Relaxed crystal structures

PbZr3O2 (P63/mmc), relaxed in r2SCAN:
{"group": "P6_3/mmc", "cell": {"a": 3.318, "c": 20.066}, "sites": [["Zr", "2a", 0, 0, 0], ["Zr", "4f", "1/3", "2/3", 0.1272], ["Pb", "2b", 0, 0, 0.25], ["O", "4f", "1/3", "2/3", 0.559]]}

Zr3O2 (P-3m1), relaxed in r2SCAN:
{"group": "P-3m1", "cell": {"a": 3.268, "c": 7.815}, "sites": [["Zr", "1a", 0, 0, 0], ["Zr", "2d", "1/3", "2/3", 0.3348], ["O", "2d", "2/3", "1/3", 0.1554]]}

Pb3Zr12O10 (Fm-3m), relaxed in r2SCAN:
{"group": "Fm-3m", "cell": {"a": 14.613}, "sites": [["Zr", "4a", 0, 0, 0], ["Zr", "4b", 0.5, 0.5, 0.5], ["Zr", "8c", 0.25, 0.25, 0.25], ["Zr", "32f", 0.1353, 0.1353, 0.1353], ["Zr", "48i", 0.5, 0.1725, 0.1725], ["Pb", "24e", 0.2086, 0, 0], ["O", "32f", 0.4106, 0.4106, 0.4106], ["O", "48g", 0.1037, 0.25, 0.25]]}

Zr10Ir3Bi3O2 (P-62m), relaxed in PBEsol:
{"group": "P-62m", "cell": {"a": 8.274, "c": 5.569}, "sites": [["Zr", "4h", "1/3", "2/3", 0.2309], ["Zr", "3f", 0.2266, 0, 0], ["Zr", "3g", 0.7681, 0, 0.5], ["Ir", "3f", 0.6137, 0, 0], ["Bi", "3g", 0.4086, 0, 0.5], ["O", "2e", 0, 0, 0.2476]]}

Zr5Si2SbO (Cmcm), relaxed in r2SCAN:
{"group": "Cmcm", "cell": {"a": 14.018, "b": 8.074, "c": 5.644}, "sites": [["Zr", "8e", 0.3254, 0, 0], ["Zr", "4c", 0, 0.227, 0.25], ["Zr", "8g", 0.1249, 0.8853, 0.25], ["Sb", "4c", 0, 0.6006, 0.25], ["Si", "8g", 0.3004, 0.7021, 0.25], ["O", "4a", 0, 0, 0]]}

Zr2SnO2 (I4/mmm), relaxed in PBEsol:
{"group": "I4/mmm", "cell": {"a": 3.077, "c": 15.515}, "sites": [["Sn", "2a", 0, 0, 0], ["Zr", "4e", 0, 0, 0.3412], ["O", "4e", 0, 0, 0.1983]]}
